Relaxed structures from a DFT study of these cases:
- bis(cyclopentadienyl)ruthenium adsorbed on a full inhibitor layer of trimethoxy(propyl)silane (bound by Si(nPr)(OMe)3 → SiC5H13O2* + CH3O*; 1.7 per nm²) on bare TiN(100)
- the reaction RuCp2 → C10H9Ru* + H* (by C-H scission, with the H going to the surface's N; RuCp2 = bis(cyclopentadienyl)ruthenium) at a full inhibitor layer of trimethoxy(propyl)silane (bound by Si(nPr)(OMe)3 → SiC5H13O2* + CH3O*; 1.7 per nm²) on bare TiN(100)
- the reaction RuCp2 → C10H9Ru* + H* (by C-H scission, on the surface's metal atoms; RuCp2 = bis(cyclopentadienyl)ruthenium) at a full inhibitor layer of trimethoxy(propyl)silane (bound by Si(nPr)(OMe)3 → SiC5H13O2* + CH3O*; 1.7 per nm²) on bare TiN(100)
- bis(cyclopentadienyl)ruthenium adsorbed on a full inhibitor layer of trimethoxy(propyl)silane (bound by Si(nPr)(OMe)3 → SiC5H13O2* + CH3O*; 1.7 per nm²), less one molecule per cell, on bare TiN(100)
- the reaction RuCp2 → C10H9Ru* + H* (by C-H scission, on the surface's metal atoms; RuCp2 = bis(cyclopentadienyl)ruthenium) at a full inhibitor layer of trimethoxy(propyl)silane (bound by Si(nPr)(OMe)3 → SiC5H13O2* + CH3O*; 1.7 per nm²), less one molecule per cell, on bare TiN(100)
- the reaction RuCp2 → C10H9Ru* + H* (by C-H scission, with the H going to the surface's N; RuCp2 = bis(cyclopentadienyl)ruthenium) at a full inhibitor layer of trimethoxy(propyl)silane (bound by Si(nPr)(OMe)3 → SiC5H13O2* + CH3O*; 1.7 per nm²), less one molecule per cell, on bare TiN(100)
- the reaction [CH3O]* + RuCp2 → C5H5* + [CH3O]Ru(C5H5)* (RuCp2 = bis(cyclopentadienyl)ruthenium) at a full inhibitor layer of trimethoxy(propyl)silane (bound by Si(nPr)(OMe)3 → SiC5H13O2* + CH3O*; 1.7 per nm²), less one molecule per cell, on bare TiN(100)

They can include metastable forms and reference structures, such as a clean host or a free molecule. Learned potentials proposed many of the starting structures, and made any amorphous part.

A slab (C28H58N80O9RuSi3Ti80), relaxed in r2SCAN+rVV10 with the first 80 atoms held:
259
Lattice="13.3585 0 0 0 13.3585 0 0 0 30" pbc="T T F"
N 0 0 6
N 6.679 0 6
Ti 4.676 0.668 6
Ti 11.355 0.668 6
N 2.672 1.336 6
N 9.351 1.336 6
Ti 0.668 2.004 6
Ti 7.347 2.004 6
N 5.343 2.672 6
N 12.023 2.672 6
Ti 3.34 3.34 6
Ti 10.019 3.34 6
N 1.336 4.008 6
N 8.015 4.008 6
Ti 6.011 4.676 6
Ti 12.691 4.676 6
N 4.008 5.343 6
N 10.687 5.343 6
Ti 2.004 6.011 6
Ti 8.683 6.011 6
N 0 6.679 6
N 6.679 6.679 6
Ti 4.676 7.347 6
Ti 11.355 7.347 6
N 2.672 8.015 6
N 9.351 8.015 6
Ti 0.668 8.683 6
Ti 7.347 8.683 6
N 5.343 9.351 6
N 12.023 9.351 6
Ti 3.34 10.019 6
Ti 10.019 10.019 6
N 1.336 10.687 6
N 8.015 10.687 6
Ti 6.011 11.355 6
Ti 12.691 11.355 6
N 4.008 12.023 6
N 10.687 12.023 6
Ti 2.004 12.691 6
Ti 8.683 12.691 6
Ti 0 0 8.112
Ti 6.679 0 8.112
N 4.676 0.668 8.112
N 11.355 0.668 8.112
Ti 2.672 1.336 8.112
Ti 9.351 1.336 8.112
N 0.668 2.004 8.112
N 7.347 2.004 8.112
Ti 5.343 2.672 8.112
Ti 12.023 2.672 8.112
N 3.34 3.34 8.112
N 10.019 3.34 8.112
Ti 1.336 4.008 8.112
Ti 8.015 4.008 8.112
N 6.011 4.676 8.112
N 12.691 4.676 8.112
Ti 4.008 5.343 8.112
Ti 10.687 5.343 8.112
N 2.004 6.011 8.112
N 8.683 6.011 8.112
Ti 0 6.679 8.112
Ti 6.679 6.679 8.112
N 4.676 7.347 8.112
N 11.355 7.347 8.112
Ti 2.672 8.015 8.112
Ti 9.351 8.015 8.112
N 0.668 8.683 8.112
N 7.347 8.683 8.112
Ti 5.343 9.351 8.112
Ti 12.023 9.351 8.112
N 3.34 10.019 8.112
N 10.019 10.019 8.112
Ti 1.336 10.687 8.112
Ti 8.015 10.687 8.112
N 6.011 11.355 8.112
N 12.691 11.355 8.112
Ti 4.008 12.023 8.112
Ti 10.687 12.023 8.112
N 2.004 12.691 8.112
N 8.683 12.691 8.112
N 6.683 0.004 10.236
Ti 11.349 0.646 10.201
Ti 4.66 0.695 10.23
N 9.347 1.336 10.238
Ti 0.698 1.994 10.196
Ti 7.339 1.996 10.173
N 12.036 2.666 10.236
Ti 3.348 3.328 10.221
Ti 10.017 3.336 10.227
N 1.338 4.01 10.23
N 8.001 3.998 10.242
Ti 5.976 4.668 10.216
Ti 12.691 4.694 10.221
N 10.69 5.349 10.234
Ti 2.023 6.024 10.239
Ti 8.689 6.001 10.223
N 0.006 6.673 10.234
N 6.672 6.676 10.232
Ti 4.655 7.349 10.221
Ti 11.364 7.352 10.189
N 9.352 8.018 10.241
Ti 0.659 8.665 10.247
Ti 7.33 8.69 10.227
N 12.023 9.346 10.237
N 5.337 9.353 10.241
Ti 3.344 10.002 10.166
Ti 10.043 10.033 10.205
N 1.339 10.689 10.241
N 8.021 10.687 10.226
Ti 12.669 11.344 10.226
Ti 6.007 11.367 10.23
N 4.004 12.02 10.232
Ti 2.017 12.714 10.205
Ti 8.705 12.689 10.209
N 0.002 13.356 10.232
N 2.671 1.341 10.265
N 5.347 2.673 10.252
N 4.004 5.342 10.263
N 2.669 8.022 10.25
N 10.688 12.024 10.256
Ti 9.452 1.319 12.22
Ti 12.044 2.683 12.213
Ti 1.354 4.003 12.217
Ti 8.042 4.09 12.224
Ti 10.658 5.248 12.216
Ti 6.662 6.658 12.215
Ti 9.242 8.023 12.221
Ti 1.271 10.714 12.21
Ti 8.044 10.7 12.211
Ti 4.011 12.115 12.204
Ti 13.346 13.354 12.22
N 0.654 2.004 12.33
Ti 5.219 2.717 12.294
N 3.329 3.339 12.333
N 6.025 4.672 12.328
Ti 0.084 6.63 12.272
N 4.679 7.366 12.322
Ti 2.629 7.915 12.298
Ti 5.482 9.351 12.287
Ti 12.044 9.466 12.28
N 10.008 10.002 12.317
N 8.685 12.7 12.325
Ti 6.674 13.234 12.266
N 4.674 0.67 12.351
N 11.366 0.684 12.358
N 10.028 3.329 12.406
N 12.688 4.657 12.373
N 1.998 5.993 12.403
N 8.677 6.006 12.408
N 0.658 8.691 12.36
N 7.357 8.682 12.413
N 6.014 11.355 12.371
N 12.707 11.368 12.393
N 1.998 12.685 12.353
Ti 2.628 1.307 12.526
Ti 4.01 5.374 12.482
Ti 10.677 12.018 12.482
N 7.422 2.026 12.728
N 11.29 7.311 12.685
N 3.311 10.085 12.725
Si 11.639 7.457 14.335
O 2.578 1.443 14.416
Si 7.078 1.787 14.365
O 4.145 5.424 14.398
Si 3.489 9.799 14.381
O 10.569 11.946 14.381
O 6.71 0.152 14.464
O 11.888 9.094 14.489
O 5.132 9.542 14.525
O 5.668 2.627 14.591
O 13.126 6.722 14.574
O 2.724 8.341 14.583
H 2.302 3.468 14.719
H 5.521 6.922 14.706
H 8.995 10.635 14.674
H 6.133 5.266 14.931
H 0.852 2.442 14.956
H 4.722 0.121 15.065
H 11.671 0.271 15.142
C 1.942 2.486 15.082
H 12.584 4.781 15.14
H 0.958 5.16 15.14
C 5.252 5.915 15.067
H 8.85 8.234 15.1
C 9.495 11.514 15.134
H 5.592 11.923 15.057
H 6.784 8.578 15.217
H 2.992 12.059 15.181
H 9.451 3.842 15.267
H 8.731 12.297 15.255
C 5.672 12.985 15.287
C 13.326 5.55 15.371
H 9.96 5.976 15.353
H 0.336 9.552 15.359
H 12.409 10.811 15.44
C 12.63 9.745 15.511
H 2.663 6.562 15.578
C 6.033 9.273 15.587
C 2.878 11.057 15.619
H 9.129 1.502 15.705
H 4.3 3.663 15.685
H 7.811 4.273 15.67
C 10.458 6.902 15.664
H 1.792 10.928 15.702
C 8.239 2.141 15.768
C 5.013 2.859 15.842
C 2.555 7.621 15.803
C 12.206 0.788 15.93
H 6.535 10.194 15.9
C 8.635 3.61 15.962
C 9.412 7.968 16.007
H 11.126 2.735 16.112
H 9.822 11.193 16.134
H 4.487 1.961 16.166
H 2.148 2.45 16.16
H 5.069 5.998 16.152
H 1.567 7.832 16.219
H 9.919 8.889 16.307
H 5.926 13.116 16.345
H 13.279 5.806 16.432
H 5.522 8.827 16.443
C 11.903 2.075 16.466
H 3.321 7.906 16.531
H 12.334 9.37 16.498
H 0.422 12.668 16.501
H 5.748 3.158 16.595
H 11.031 6.649 16.566
C 13.305 0.263 16.672
H 7.708 1.783 16.665
H 7.823 6.7 16.779
H 4.589 11.123 16.946
C 3.502 11.036 17.023
C 8.447 7.538 17.103
C 9.037 3.923 17.399
H 7.789 8.358 17.398
H 3.101 13.126 17.414
C 12.805 2.343 17.542
H 9.415 4.939 17.503
H 3.313 10.071 17.506
H 8.956 12.855 17.604
C 0.316 1.217 17.669
H 9.804 3.23 17.751
C 2.978 12.159 17.91
Ru 11.639 0.574 18.043
H 8.992 7.221 17.995
H 12.829 3.236 18.148
H 8.172 3.823 18.063
H 1.913 12.033 18.119
H 10.918 11.112 18.231
H 1.116 1.112 18.386
C 9.696 12.985 18.379
C 10.736 12.063 18.71
H 3.505 12.192 18.866
C 9.819 0.756 19.243
H 9.175 1.622 19.249
C 11.501 12.625 19.778
C 10.934 0.536 20.107
H 12.36 12.172 20.249
H 11.287 1.208 20.874

A slab (C28H58N80O9RuSi3Ti80), relaxed in r2SCAN+rVV10 with the first 80 atoms held:
259
Lattice="13.3585 0 0 0 13.3585 0 0 0 30" pbc="T T F"
N 0 0 6
N 6.679 0 6
Ti 4.676 0.668 6
Ti 11.355 0.668 6
N 2.672 1.336 6
N 9.351 1.336 6
Ti 0.668 2.004 6
Ti 7.347 2.004 6
N 5.343 2.672 6
N 12.023 2.672 6
Ti 3.34 3.34 6
Ti 10.019 3.34 6
N 1.336 4.008 6
N 8.015 4.008 6
Ti 6.011 4.676 6
Ti 12.691 4.676 6
N 4.008 5.343 6
N 10.687 5.343 6
Ti 2.004 6.011 6
Ti 8.683 6.011 6
N 0 6.679 6
N 6.679 6.679 6
Ti 4.676 7.347 6
Ti 11.355 7.347 6
N 2.672 8.015 6
N 9.351 8.015 6
Ti 0.668 8.683 6
Ti 7.347 8.683 6
N 5.343 9.351 6
N 12.023 9.351 6
Ti 3.34 10.019 6
Ti 10.019 10.019 6
N 1.336 10.687 6
N 8.015 10.687 6
Ti 6.011 11.355 6
Ti 12.691 11.355 6
N 4.008 12.023 6
N 10.687 12.023 6
Ti 2.004 12.691 6
Ti 8.683 12.691 6
Ti 0 0 8.112
Ti 6.679 0 8.112
N 4.676 0.668 8.112
N 11.355 0.668 8.112
Ti 2.672 1.336 8.112
Ti 9.351 1.336 8.112
N 0.668 2.004 8.112
N 7.347 2.004 8.112
Ti 5.343 2.672 8.112
Ti 12.023 2.672 8.112
N 3.34 3.34 8.112
N 10.019 3.34 8.112
Ti 1.336 4.008 8.112
Ti 8.015 4.008 8.112
N 6.011 4.676 8.112
N 12.691 4.676 8.112
Ti 4.008 5.343 8.112
Ti 10.687 5.343 8.112
N 2.004 6.011 8.112
N 8.683 6.011 8.112
Ti 0 6.679 8.112
Ti 6.679 6.679 8.112
N 4.676 7.347 8.112
N 11.355 7.347 8.112
Ti 2.672 8.015 8.112
Ti 9.351 8.015 8.112
N 0.668 8.683 8.112
N 7.347 8.683 8.112
Ti 5.343 9.351 8.112
Ti 12.023 9.351 8.112
N 3.34 10.019 8.112
N 10.019 10.019 8.112
Ti 1.336 10.687 8.112
Ti 8.015 10.687 8.112
N 6.011 11.355 8.112
N 12.691 11.355 8.112
Ti 4.008 12.023 8.112
Ti 10.687 12.023 8.112
N 2.004 12.691 8.112
N 8.683 12.691 8.112
Ti 3.345 10.001 10.149
N 6.682 0.001 10.234
Ti 11.35 0.644 10.202
Ti 4.658 0.693 10.233
N 9.349 1.335 10.234
Ti 0.7 1.994 10.198
Ti 7.339 1.994 10.189
N 12.038 2.663 10.235
Ti 3.347 3.327 10.225
Ti 10.018 3.334 10.223
N 1.338 4.01 10.233
N 8.001 3.999 10.236
Ti 5.973 4.668 10.214
Ti 12.693 4.692 10.218
N 10.69 5.347 10.227
Ti 2.025 6.025 10.244
Ti 8.688 6.002 10.218
N 0.008 6.674 10.239
N 6.671 6.676 10.229
Ti 4.654 7.349 10.222
Ti 11.364 7.353 10.216
N 9.349 8.021 10.23
Ti 0.665 8.668 10.25
Ti 7.327 8.69 10.226
N 12.026 9.35 10.228
N 5.333 9.353 10.241
Ti 10.044 10.037 10.204
N 1.341 10.69 10.244
N 8.02 10.687 10.226
Ti 12.671 11.347 10.224
Ti 6.003 11.366 10.231
N 4.003 12.018 10.236
Ti 2.019 12.713 10.211
Ti 8.706 12.689 10.206
N 0.003 13.357 10.234
N 2.671 1.34 10.269
N 5.346 2.672 10.252
N 4.004 5.341 10.266
N 2.67 8.023 10.255
N 10.69 12.025 10.26
Ti 9.456 1.315 12.215
Ti 12.046 2.682 12.211
Ti 1.356 4.006 12.222
Ti 8.041 4.093 12.214
Ti 10.659 5.244 12.205
Ti 6.662 6.657 12.211
Ti 9.235 8.024 12.206
Ti 1.282 10.714 12.216
Ti 8.041 10.701 12.206
Ti 4.01 12.108 12.212
Ti 13.345 13.352 12.222
N 0.653 2.006 12.334
Ti 5.221 2.713 12.291
N 3.328 3.338 12.343
N 6.028 4.67 12.322
Ti 0.079 6.631 12.271
N 4.679 7.364 12.32
Ti 2.631 7.914 12.308
Ti 5.48 9.349 12.29
Ti 12.047 9.475 12.263
N 10.007 10.003 12.319
N 8.687 12.698 12.322
Ti 6.672 13.232 12.261
N 4.672 0.667 12.358
N 11.368 0.681 12.364
N 10.028 3.326 12.395
N 12.686 4.658 12.373
N 2 5.993 12.417
N 8.68 6.008 12.396
N 0.66 8.69 12.364
N 7.354 8.682 12.409
N 6.013 11.352 12.374
N 12.709 11.37 12.388
N 1.998 12.686 12.358
Ti 2.624 1.308 12.534
Ti 4.015 5.371 12.492
Ti 10.669 12.017 12.507
N 11.308 7.328 12.597
N 7.411 2.024 12.684
N 3.314 10.088 12.773
Si 7.119 1.79 14.333
Si 11.54 7.503 14.266
O 2.551 1.429 14.434
O 4.2 5.42 14.403
Si 3.522 9.769 14.421
O 10.536 11.939 14.406
O 6.753 0.155 14.456
O 11.892 9.118 14.459
O 5.17 9.492 14.531
O 5.721 2.632 14.606
H 5.668 6.85 14.62
O 2.743 8.315 14.597
O 12.958 6.716 14.653
H 2.244 3.445 14.787
H 9.239 3.951 14.864
H 9.2 7.465 14.885
H 8.547 11.782 14.943
H 0.811 2.392 15.006
H 6.168 5.181 14.99
H 0.478 9.525 14.99
H 9.479 10.256 14.966
H 4.769 0.1 15.059
C 1.906 2.447 15.127
H 12.407 4.743 15.062
C 5.327 5.89 15.051
H 6.897 8.599 15.143
H 5.662 11.917 15.068
C 9.537 11.342 15.16
H 3.062 12.017 15.201
H 9.291 1.471 15.345
C 5.727 12.982 15.286
H 0.735 5.182 15.387
C 13.062 5.53 15.445
H 9.951 5.995 15.401
C 10.108 7.078 15.378
C 12.827 9.674 15.381
H 12.598 10.735 15.485
C 8.429 2.104 15.613
H 2.725 6.528 15.584
C 6.111 9.229 15.562
H 4.386 3.665 15.746
C 2.96 11.032 15.679
C 8.892 3.547 15.825
C 2.53 7.578 15.802
H 1.878 10.924 15.825
C 5.054 2.815 15.86
H 6.565 10.162 15.908
H 11.518 12.912 15.911
H 4.471 1.929 16.108
H 8.045 4.172 16.132
H 5.128 6.079 16.12
H 1.5 7.719 16.134
H 2.117 2.388 16.204
H 9.728 11.476 16.239
H 0.804 13.319 16.223
H 5.979 13.129 16.342
H 5.645 8.714 16.405
H 12.743 9.179 16.351
H 10.879 3.052 16.53
H 12.81 5.748 16.487
H 8.065 1.683 16.563
H 5.789 3.017 16.645
H 3.214 7.915 16.587
C 11.988 0.069 16.743
H 10.305 8.741 16.719
C 10.016 3.642 16.849
C 10.178 7.656 16.794
C 0.03 0.283 16.906
H 4.738 11.017 16.927
H 10.348 4.67 17.006
H 8.042 7.757 17.125
C 3.654 11.063 17.05
H 11.064 7.277 17.318
H 3.552 13.213 17.277
C 8.931 7.352 17.616
H 3.382 10.171 17.626
H 8.783 6.276 17.725
C 11.324 0.683 17.85
H 9.696 3.247 17.816
C 3.295 12.313 17.845
H 10.258 0.697 18.017
H 2.224 12.353 18.049
C 0.233 1.035 18.103
H 11.458 9.892 18.076
H 0.803 10.049 18.11
H 1.185 1.357 18.497
H 8.993 7.788 18.616
Ru 12.641 12.504 18.628
C 12.313 1.289 18.687
C 12.058 10.411 18.806
C 0.127 10.499 18.822
H 3.828 12.35 18.799
H 12.129 1.838 19.598
C 11.558 11.134 19.93
C 0.506 11.277 19.959
H 10.519 11.254 20.194
H 1.514 11.523 20.252
C 12.674 11.671 20.642
H 12.627 12.269 21.538

A slab (C28H58N80O9RuSi3Ti80), relaxed in r2SCAN+rVV10 with the first 80 atoms held:
259
Lattice="13.3585 0 0 0 13.3585 0 0 0 30" pbc="T T F"
N 0 0 6
N 6.679 0 6
Ti 4.676 0.668 6
Ti 11.355 0.668 6
N 2.672 1.336 6
N 9.351 1.336 6
Ti 0.668 2.004 6
Ti 7.347 2.004 6
N 5.343 2.672 6
N 12.023 2.672 6
Ti 3.34 3.34 6
Ti 10.019 3.34 6
N 1.336 4.008 6
N 8.015 4.008 6
Ti 6.011 4.676 6
Ti 12.691 4.676 6
N 4.008 5.343 6
N 10.687 5.343 6
Ti 2.004 6.011 6
Ti 8.683 6.011 6
N 0 6.679 6
N 6.679 6.679 6
Ti 4.676 7.347 6
Ti 11.355 7.347 6
N 2.672 8.015 6
N 9.351 8.015 6
Ti 0.668 8.683 6
Ti 7.347 8.683 6
N 5.343 9.351 6
N 12.023 9.351 6
Ti 3.34 10.019 6
Ti 10.019 10.019 6
N 1.336 10.687 6
N 8.015 10.687 6
Ti 6.011 11.355 6
Ti 12.691 11.355 6
N 4.008 12.023 6
N 10.687 12.023 6
Ti 2.004 12.691 6
Ti 8.683 12.691 6
Ti 0 0 8.112
Ti 6.679 0 8.112
N 4.676 0.668 8.112
N 11.355 0.668 8.112
Ti 2.672 1.336 8.112
Ti 9.351 1.336 8.112
N 0.668 2.004 8.112
N 7.347 2.004 8.112
Ti 5.343 2.672 8.112
Ti 12.023 2.672 8.112
N 3.34 3.34 8.112
N 10.019 3.34 8.112
Ti 1.336 4.008 8.112
Ti 8.015 4.008 8.112
N 6.011 4.676 8.112
N 12.691 4.676 8.112
Ti 4.008 5.343 8.112
Ti 10.687 5.343 8.112
N 2.004 6.011 8.112
N 8.683 6.011 8.112
Ti 0 6.679 8.112
Ti 6.679 6.679 8.112
N 4.676 7.347 8.112
N 11.355 7.347 8.112
Ti 2.672 8.015 8.112
Ti 9.351 8.015 8.112
N 0.668 8.683 8.112
N 7.347 8.683 8.112
Ti 5.343 9.351 8.112
Ti 12.023 9.351 8.112
N 3.34 10.019 8.112
N 10.019 10.019 8.112
Ti 1.336 10.687 8.112
Ti 8.015 10.687 8.112
N 6.011 11.355 8.112
N 12.691 11.355 8.112
Ti 4.008 12.023 8.112
Ti 10.687 12.023 8.112
N 2.004 12.691 8.112
N 8.683 12.691 8.112
Ti 3.349 10.003 10.104
N 6.687 0.001 10.244
Ti 4.667 0.685 10.231
Ti 11.36 0.673 10.212
N 9.347 1.34 10.246
Ti 0.663 2.008 10.219
Ti 7.336 2.001 10.171
N 5.343 2.669 10.241
N 12.034 2.665 10.24
Ti 3.342 3.323 10.227
Ti 10.051 3.326 10.236
N 1.336 4.011 10.247
N 8.006 4 10.24
Ti 5.963 4.67 10.209
Ti 12.681 4.664 10.228
N 10.69 5.35 10.237
Ti 2.021 6.025 10.248
Ti 8.686 6.005 10.222
N 0.006 6.67 10.242
N 6.669 6.677 10.229
Ti 4.657 7.357 10.227
Ti 11.367 7.354 10.189
N 9.349 8.02 10.242
Ti 0.665 8.675 10.245
Ti 7.319 8.694 10.222
N 12.025 9.346 10.233
N 5.33 9.355 10.246
Ti 10.044 10.033 10.207
N 1.344 10.688 10.239
N 8.02 10.69 10.23
Ti 12.67 11.346 10.225
Ti 6.001 11.362 10.237
N 4.005 12.014 10.234
Ti 2.023 12.709 10.192
Ti 8.712 12.692 10.214
N 0.003 13.356 10.222
N 2.665 1.337 10.267
N 3.998 5.345 10.272
N 2.672 8.028 10.262
N 10.693 12.03 10.257
Ti 9.45 1.324 12.231
Ti 1.353 3.995 12.237
Ti 8.035 4.097 12.214
Ti 10.657 5.254 12.219
Ti 6.657 6.664 12.214
Ti 9.234 8.027 12.217
Ti 1.315 10.696 12.225
Ti 8.043 10.708 12.208
Ti 4.01 12.077 12.221
Ti 13.349 13.346 12.212
N 4.671 0.647 12.342
N 11.368 0.671 12.328
N 0.679 1.997 12.327
Ti 5.198 2.71 12.28
N 6.019 4.665 12.305
Ti 0.094 6.647 12.28
N 4.673 7.379 12.338
Ti 2.643 7.95 12.302
Ti 5.47 9.345 12.319
Ti 12.052 9.48 12.268
N 10.009 10.016 12.327
N 2.005 12.671 12.262
N 8.696 12.701 12.341
Ti 6.676 13.237 12.272
Ti 12.053 2.67 12.434
N 3.315 3.325 12.374
N 10.003 3.349 12.376
N 12.683 4.667 12.352
N 2.004 6.012 12.421
N 8.67 6.011 12.406
N 0.665 8.694 12.368
N 7.35 8.689 12.401
N 6.015 11.35 12.39
N 12.726 11.367 12.376
Ti 2.625 1.276 12.502
Ti 4.013 5.39 12.49
Ti 10.677 12.031 12.51
N 7.405 2.04 12.719
N 11.273 7.333 12.678
N 3.246 10.125 13.009
Si 11.596 7.539 14.324
O 2.448 0.947 14.419
Si 7.006 1.865 14.351
O 4.27 5.432 14.413
O 10.679 12.033 14.407
O 6.793 0.211 14.521
H 0.42 0.5 14.485
O 5.497 2.555 14.467
O 13.061 6.772 14.476
O 11.846 9.177 14.484
O 5.249 9.472 14.541
C 11.892 2.645 14.632
H 5.86 6.74 14.601
Si 3.598 9.796 14.622
H 1.528 12.46 14.594
H 6.258 5.015 14.797
C 1.404 0.159 14.874
H 4.789 0.038 15.027
H 11.855 4.842 14.968
C 5.477 5.768 14.986
O 2.847 8.369 15.016
H 9.302 10.601 14.951
H 5.747 11.898 15.004
H 3.714 3.134 15.241
H 0.405 9.555 15.154
H 7.128 10.02 15.153
H 0.509 2.793 15.262
H 9.975 6.009 15.314
H 1.449 6.13 15.274
H 8.774 8.224 15.279
H 12.572 10.897 15.279
C 9.68 11.593 15.258
H 8.825 12.286 15.282
C 5.756 12.95 15.28
H 11.752 0.551 15.434
C 11.685 3.863 15.385
C 12.731 9.824 15.395
H 9.098 2.445 15.51
C 6.286 9.414 15.498
C 11.677 1.615 15.623
C 4.67 2.776 15.606
C 0.498 6.525 15.625
H 6.617 8.383 15.612
C 8.034 2.561 15.724
H 7.851 3.646 15.725
C 10.454 6.932 15.666
H 3.411 12.017 15.681
H 1.293 0.204 15.967
H 3.364 6.633 15.969
H 5.395 5.894 16.08
C 9.372 7.9 16.139
C 3.367 10.991 16.057
H 4.53 1.845 16.155
H 0.671 7.451 16.174
C 3.294 7.695 16.195
H 5.123 3.526 16.259
H 0.011 5.783 16.26
H 10.061 11.484 16.288
H 12.506 9.525 16.425
H 1.258 11.236 16.433
H 5.951 13.045 16.352
H 11.074 6.63 16.522
H 4.283 8.042 16.507
H 9.83 8.81 16.539
H 5.954 9.793 16.469
H 2.468 1.747 16.59
H 2.324 4.428 16.562
Ru 13.189 2.9 16.704
C 11.141 3.595 16.676
H 4.26 10.884 16.689
C 11.151 2.175 16.831
H 7.93 6.405 16.759
H 2.597 7.865 17.02
C 2.137 10.865 16.962
C 7.685 1.97 17.104
H 8.237 1.034 17.234
H 6.626 1.697 17.152
C 1.778 3.777 17.228
C 8.469 7.257 17.186
H 1.931 9.819 17.202
C 1.876 2.343 17.266
H 10.803 4.324 17.399
H 7.732 7.958 17.585
H 10.819 1.621 17.698
H 9.06 6.884 18.027
H 2.563 12.697 18.033
H 7.386 3.84 18.149
C 0.857 4.172 18.237
C 1.013 1.871 18.29
C 7.966 2.92 18.263
H 9.018 3.2 18.304
C 2.316 11.655 18.253
H 0.564 5.185 18.469
H 0.853 0.839 18.558
C 0.405 3.002 18.91
H 3.136 11.247 18.85
H 1.413 11.641 18.869
H 7.696 2.471 19.221
H 13.035 2.972 19.706
